Relaxed structures: Fm-3m CeO2(110) on R3c BiAlO3(11-20)

2 cells of CeO2(110) on 1 of BiAlO3(11-20), with [001] along [1-10-1]; the film is strained by −0.3% and −1.3% in the plane and +0.9% along its normal. The learned potential PET-MAD placed the film on the substrate, for up to three pairs of terminations. DFT then relaxed up to 6 Å on each side of the interface, with the rest of the substrate held and the rest of the film rigid, and the same atoms of each slab alone.

The interface (14 Al, 14 Bi, 20 Ce and 82 O atoms), relaxed in r2SCAN+rVV10:
130
Lattice="5.3878 0 0 0.0728 7.5934 0 0 0 51.2" pbc="T T F"
O 2.088 2.393 6.541
O 1.519 5.845 6.721
Bi 0.89 3.89 7.33
O 3.318 0.109 7.396
Bi 0.171 0.002 7.779
Al 3.016 1.836 7.926
Al 2.897 6.042 7.976
O 2.832 4.226 8.242
O 4.528 1.928 8.92
O 4.516 6.167 9.044
O 1.698 6.447 9.249
O 1.822 1.906 9.294
O 0.555 4.067 10.238
Al 0.255 2.152 10.41
Bi 2.764 3.925 10.543
Al 0.34 5.932 10.494
Bi 2.682 0.223 10.679
O 0.401 0.295 10.845
O 1.914 5.855 11.733
O 4.4 2.397 11.786
O 1.726 2.326 11.886
O 4.619 5.865 12.013
O 3.153 0.262 12.987
Bi 0.063 0.044 13.201
Al 3.023 2.116 13.201
Bi 0.099 3.841 13.201
Al 3.06 5.913 13.201
O 3.189 4.058 13.415
O 4.582 2.068 14.39
O 1.712 6.168 14.474
O 4.406 6.168 14.604
O 1.888 2.068 14.688
O 0.495 4.058 15.663
Bi 2.757 0.044 15.877
Al 0.329 2.116 15.877
Bi 2.793 3.841 15.877
Al 0.366 5.913 15.877
O 0.459 0.262 16.091
O 4.37 2.372 17.15
O 1.925 5.865 17.065
O 1.676 2.372 17.279
O 4.619 5.865 17.364
O 3.153 0.262 18.338
Bi 0.063 0.044 18.552
Al 3.023 2.116 18.552
Bi 0.099 3.841 18.552
Al 3.06 5.913 18.552
O 3.189 4.058 18.766
O 1.676 6.227 19.773
O 1.744 1.962 19.887
O 4.493 2.097 19.865
O 4.415 6.125 19.995
Bi 2.758 0.208 21.035
O 0.599 4.054 21.077
Al 0.365 2.164 21.274
Bi 2.8 3.951 21.329
Al 0.386 5.904 21.289
O 0.398 0.245 21.489
O 2.053 6.007 22.272
O 1.941 2.076 22.367
O 4.726 2.194 22.858
O 4.835 5.882 22.926
O 2.96 4.044 23.632
Bi 0.164 0.253 23.694
Al 3.114 2.142 23.707
Al 3.171 5.92 23.682
O 3.396 0.24 23.836
Bi 1.086 4.064 25.136
O 2.264 5.877 25.228
O 2.254 2.239 25.265
O 1.524 4.075 27.227
O 4.234 0.268 27.325
O 4.193 4.07 27.375
O 1.63 0.272 27.527
Ce 2.932 2.101 27.478
Ce 2.965 6.035 27.465
Ce 0.186 4.07 29.247
Ce 0.206 0.268 29.256
O 4.264 2.149 29.322
O 1.569 2.238 29.294
O 1.605 5.894 29.289
O 4.298 5.993 29.319
O 1.517 0.273 31.208
O 4.237 4.068 31.22
Ce 2.919 5.962 31.249
O 4.211 0.27 31.252
Ce 2.882 2.175 31.251
O 1.535 4.071 31.255
Ce 0.165 0.272 33.166
O 1.534 2.168 33.167
O 4.22 2.172 33.166
Ce 0.202 4.069 33.166
O 1.571 5.965 33.167
O 4.256 5.969 33.166
O 1.508 0.274 35.101
O 4.21 0.27 35.101
Ce 2.877 2.171 35.101
O 1.544 4.071 35.101
O 4.246 4.066 35.101
Ce 2.914 5.967 35.101
Ce 0.165 0.272 37.036
O 1.534 2.168 37.036
O 4.22 2.172 37.036
Ce 0.202 4.069 37.036
O 1.571 5.965 37.036
O 4.256 5.969 37.036
O 1.508 0.274 38.97
O 4.21 0.27 38.971
Ce 2.877 2.171 38.97
O 1.544 4.071 38.97
O 4.246 4.066 38.971
Ce 2.914 5.967 38.97
Ce 0.165 0.275 40.852
O 1.533 2.168 40.897
O 4.223 2.171 40.895
Ce 0.202 4.072 40.852
O 1.57 5.965 40.897
O 4.259 5.968 40.895
O 1.496 0.275 42.824
O 4.21 0.268 42.827
O 1.532 4.071 42.824
O 4.247 4.064 42.827
Ce 2.875 2.172 42.929
Ce 2.911 5.968 42.929
Ce 0.164 0.275 44.595
Ce 0.2 4.071 44.595
O 1.473 2.169 44.718
O 4.287 2.168 44.722
O 1.51 5.965 44.718
O 4.324 5.964 44.722

The strained slab of Fm-3m CeO2(110) alone (20 Ce and 40 O atoms), relaxed in r2SCAN+rVV10:
60
Lattice="5.3878 0 0 0.0728 7.5934 0 0 0 30.72" pbc="T T F"
O 1.553 0.267 6.691
O 4.121 0.279 6.69
O 1.59 4.065 6.689
O 4.159 4.073 6.691
Ce 2.855 2.17 6.823
Ce 2.891 5.966 6.823
Ce 0.143 0.273 8.511
Ce 0.178 4.07 8.511
O 1.518 2.167 8.593
O 4.192 2.175 8.594
O 1.554 5.963 8.594
O 4.229 5.973 8.593
O 1.488 0.274 10.524
O 4.187 0.272 10.525
O 1.525 4.07 10.525
O 4.223 4.069 10.524
Ce 2.855 2.171 10.555
Ce 2.891 5.967 10.555
Ce 0.143 0.273 12.458
O 1.512 2.169 12.458
O 4.197 2.173 12.458
Ce 0.179 4.07 12.458
O 1.548 5.965 12.458
O 4.234 5.97 12.458
O 1.485 0.275 14.392
O 4.188 0.271 14.393
Ce 2.855 2.171 14.392
O 1.522 4.072 14.392
O 4.224 4.067 14.393
Ce 2.891 5.968 14.392
Ce 0.143 0.273 16.327
O 1.512 2.169 16.327
O 4.197 2.173 16.327
Ce 0.179 4.07 16.327
O 1.548 5.965 16.327
O 4.234 5.97 16.327
O 1.485 0.275 18.262
O 4.188 0.271 18.262
Ce 2.855 2.171 18.262
O 1.522 4.072 18.262
O 4.224 4.067 18.262
Ce 2.891 5.968 18.262
Ce 0.143 0.276 20.143
Ce 0.179 4.073 20.143
O 1.511 2.169 20.188
O 4.2 2.172 20.187
O 1.547 5.965 20.188
O 4.237 5.969 20.187
O 1.474 0.275 22.115
O 4.188 0.268 22.119
O 1.51 4.072 22.115
O 4.224 4.065 22.119
Ce 2.852 2.172 22.22
Ce 2.889 5.969 22.22
Ce 0.142 0.275 23.887
Ce 0.178 4.072 23.887
O 1.451 2.169 24.009
O 4.265 2.168 24.014
O 1.487 5.966 24.009
O 4.301 5.965 24.014

The interface (14 Al, 14 Bi, 20 Ce and 82 O atoms), relaxed in r2SCAN+rVV10:
130
Lattice="5.3878 0 0 0.0728 7.5934 0 0 0 51.2" pbc="T T F"
O 4.176 2.322 6.552
O 4.414 5.783 6.715
Bi 5.238 3.905 7.449
Bi 5.234 0.099 7.626
O 3.051 0.223 7.615
Al 3.12 2.039 8.014
Al 3.126 5.962 8.053
O 3.176 4.07 8.159
O 4.565 1.868 9.093
O 1.669 6.189 9.072
O 1.837 2.037 9.269
O 4.433 6.305 9.279
O 0.485 4.061 10.28
Al 0.309 2.127 10.489
Al 0.368 5.93 10.494
Bi 2.72 0.138 10.583
Bi 2.724 3.9 10.579
O 0.496 0.266 10.826
O 1.932 5.84 11.701
O 4.388 2.368 11.813
O 1.702 2.361 11.899
O 4.619 5.865 12.008
O 3.153 0.262 12.983
Bi 0.063 0.044 13.197
Al 3.023 2.116 13.197
Bi 0.099 3.841 13.197
Al 3.06 5.913 13.197
O 3.189 4.058 13.411
O 4.582 2.068 14.386
O 1.712 6.168 14.47
O 4.406 6.168 14.6
O 1.888 2.068 14.684
O 0.495 4.058 15.659
Bi 2.757 0.044 15.873
Al 0.329 2.116 15.873
Bi 2.793 3.841 15.873
Al 0.366 5.913 15.873
O 0.459 0.262 16.087
O 4.37 2.372 17.146
O 1.925 5.865 17.061
O 1.676 2.372 17.275
O 4.619 5.865 17.36
O 3.153 0.262 18.334
Bi 0.063 0.044 18.548
Al 3.023 2.116 18.548
Bi 0.099 3.841 18.548
Al 3.06 5.913 18.548
O 3.189 4.058 18.762
O 4.594 2.054 19.748
O 1.746 6.148 19.846
O 4.446 6.175 19.936
O 1.887 2.055 20.028
O 0.493 4.054 20.978
Bi 2.741 0.126 21.182
Bi 2.701 3.917 21.216
Al 0.373 5.917 21.247
Al 0.337 2.146 21.261
O 0.54 0.262 21.474
O 1.909 5.807 22.418
O 4.447 2.045 22.557
O 1.696 2.372 22.604
O 4.644 6.029 22.678
O 2.979 0.238 23.703
Al 3.074 2.205 23.698
Al 3.171 5.875 23.684
Bi 5.229 0.268 23.796
O 3.198 4.054 23.98
Bi 5.108 4.034 25.126
O 4.049 2.048 25.239
O 4.095 6.029 25.267
O 4.569 4.026 27.174
O 1.829 0.245 27.293
O 1.915 4.037 27.338
Ce 3.17 2.069 27.436
Ce 3.207 6.01 27.435
O 4.422 0.242 27.539
Ce 0.472 0.244 29.231
Ce 0.562 4.038 29.216
O 1.84 2.114 29.289
O 4.53 2.226 29.258
O 4.566 5.854 29.255
O 1.876 5.959 29.288
O 1.85 0.243 31.223
O 4.544 0.24 31.174
Ce 3.216 2.146 31.219
O 1.896 4.04 31.187
O 4.598 4.037 31.228
Ce 3.252 5.93 31.218
Ce 0.507 0.242 33.136
O 1.876 2.137 33.136
O 4.562 2.142 33.136
Ce 0.543 4.038 33.136
O 1.913 5.934 33.136
O 4.598 5.938 33.136
O 1.85 0.243 35.07
O 4.552 0.239 35.071
Ce 3.219 2.14 35.07
O 1.886 4.04 35.07
O 4.588 4.036 35.071
Ce 3.256 5.937 35.07
Ce 0.507 0.242 37.005
O 1.876 2.137 37.005
O 4.562 2.142 37.005
Ce 0.543 4.038 37.005
O 1.913 5.934 37.005
O 4.598 5.938 37.005
O 1.85 0.243 38.94
O 4.552 0.239 38.94
Ce 3.219 2.14 38.94
O 1.886 4.04 38.94
O 4.588 4.036 38.94
Ce 3.256 5.937 38.94
Ce 0.507 0.245 40.821
Ce 0.544 4.041 40.821
O 1.875 2.137 40.866
O 4.564 2.141 40.865
O 1.912 5.934 40.866
O 4.601 5.937 40.865
O 1.838 0.244 42.793
O 4.552 0.237 42.797
O 1.874 4.041 42.793
O 4.589 4.034 42.797
Ce 3.217 2.141 42.898
Ce 3.253 5.938 42.898
Ce 0.506 0.244 44.564
Ce 0.542 4.04 44.564
O 1.815 2.138 44.687
O 4.629 2.137 44.691
O 1.852 5.934 44.687
O 4.666 5.934 44.691

The interface (14 Al, 14 Bi, 20 Ce and 82 O atoms), relaxed in r2SCAN+rVV10:
130
Lattice="5.3878 0 0 0.0728 7.5934 0 0 0 51.2" pbc="T T F"
O 4.513 5.861 6.786
O 1.227 2.212 6.941
Bi 5.332 0.047 7.687
O 3.182 0.384 7.658
Bi 0.197 3.829 7.905
Al 2.711 2.104 7.98
O 3.005 3.985 8.001
Al 3.206 5.832 8.026
O 4.566 2.132 9.02
O 1.723 6.189 9.066
O 4.385 6.183 9.384
O 1.884 2.035 9.567
O 0.515 4.073 10.333
Bi 2.764 0.033 10.58
Al 0.294 2.102 10.571
Al 0.363 5.932 10.582
Bi 2.787 3.825 10.651
O 0.445 0.254 10.829
O 4.35 2.374 11.849
O 1.926 5.852 11.76
O 1.647 2.416 12.047
O 4.619 5.865 12.086
O 3.153 0.262 13.061
Bi 0.063 0.044 13.275
Al 3.023 2.116 13.275
Bi 0.099 3.841 13.275
Al 3.06 5.913 13.275
O 3.189 4.058 13.489
O 4.582 2.068 14.463
O 1.712 6.168 14.548
O 4.406 6.168 14.677
O 1.888 2.068 14.762
O 0.495 4.058 15.736
Bi 2.757 0.044 15.95
Al 0.329 2.116 15.95
Bi 2.793 3.841 15.95
Al 0.366 5.913 15.95
O 0.459 0.262 16.164
O 1.925 5.865 17.139
O 4.37 2.372 17.223
O 1.676 2.372 17.353
O 4.619 5.865 17.437
O 3.153 0.262 18.412
Bi 0.063 0.044 18.626
Al 3.023 2.116 18.626
Bi 0.099 3.841 18.626
Al 3.06 5.913 18.626
O 3.189 4.058 18.84
O 4.611 2.032 19.793
O 1.68 6.225 19.858
O 1.889 2.04 20.147
O 4.404 6.191 20.09
O 0.431 4.063 21.033
Bi 2.778 0.114 21.204
Bi 2.774 3.826 21.305
Al 0.293 2.168 21.384
Al 0.359 5.899 21.36
O 0.537 0.274 21.685
O 1.942 5.783 22.333
O 4.217 2.187 22.411
O 1.567 2.505 22.819
O 4.687 6.057 23.046
O 2.682 0.265 23.739
Al 3.078 2.115 23.724
Al 2.96 5.875 23.753
Bi 0.45 0.049 24.034
O 3.302 4.123 24.119
Bi 5.231 3.81 25.057
O 1.661 5.983 25.056
O 4.032 1.982 25.248
O 4.227 4.239 26.905
O 1.324 0.299 27.11
O 1.487 3.815 27.132
O 3.929 0.014 27.226
Ce 2.743 1.955 27.202
Ce 2.638 5.889 27.161
Ce 5.366 0.149 28.995
O 4.067 2.12 28.957
Ce 0.064 3.959 29.016
O 1.367 5.858 28.994
O 1.368 2.029 29.123
O 4.055 5.776 29.106
O 4.043 0.177 30.947
O 1.345 0.122 30.988
Ce 2.706 2.049 30.995
O 4.098 3.91 30.994
O 1.392 3.973 30.963
Ce 2.762 5.842 30.989
Ce 0.006 0.147 32.909
O 1.375 2.042 32.909
O 4.061 2.047 32.909
Ce 0.042 3.943 32.909
O 1.411 5.839 32.909
O 4.097 5.843 32.909
O 1.349 0.148 34.843
O 4.051 0.144 34.844
Ce 2.718 2.045 34.843
O 1.385 3.945 34.843
O 4.087 3.941 34.844
Ce 2.755 5.842 34.843
Ce 0.006 0.147 36.778
O 1.375 2.042 36.778
O 4.061 2.047 36.778
Ce 0.042 3.943 36.778
O 1.411 5.839 36.778
O 4.097 5.843 36.778
O 1.349 0.148 38.713
O 4.051 0.144 38.713
Ce 2.718 2.045 38.713
O 1.385 3.945 38.713
O 4.087 3.941 38.713
Ce 2.755 5.842 38.713
Ce 0.006 0.15 40.594
O 1.374 2.042 40.639
O 4.063 2.046 40.638
Ce 0.042 3.946 40.594
O 1.411 5.839 40.639
O 4.1 5.842 40.638
O 1.337 0.149 42.566
O 4.051 0.142 42.57
O 1.373 3.946 42.566
O 4.088 3.938 42.57
Ce 2.716 2.046 42.671
Ce 2.752 5.843 42.671
Ce 0.005 0.149 44.338
Ce 0.041 3.946 44.338
O 1.314 2.043 44.46
O 4.128 2.042 44.465
O 1.351 5.84 44.46
O 4.165 5.839 44.465
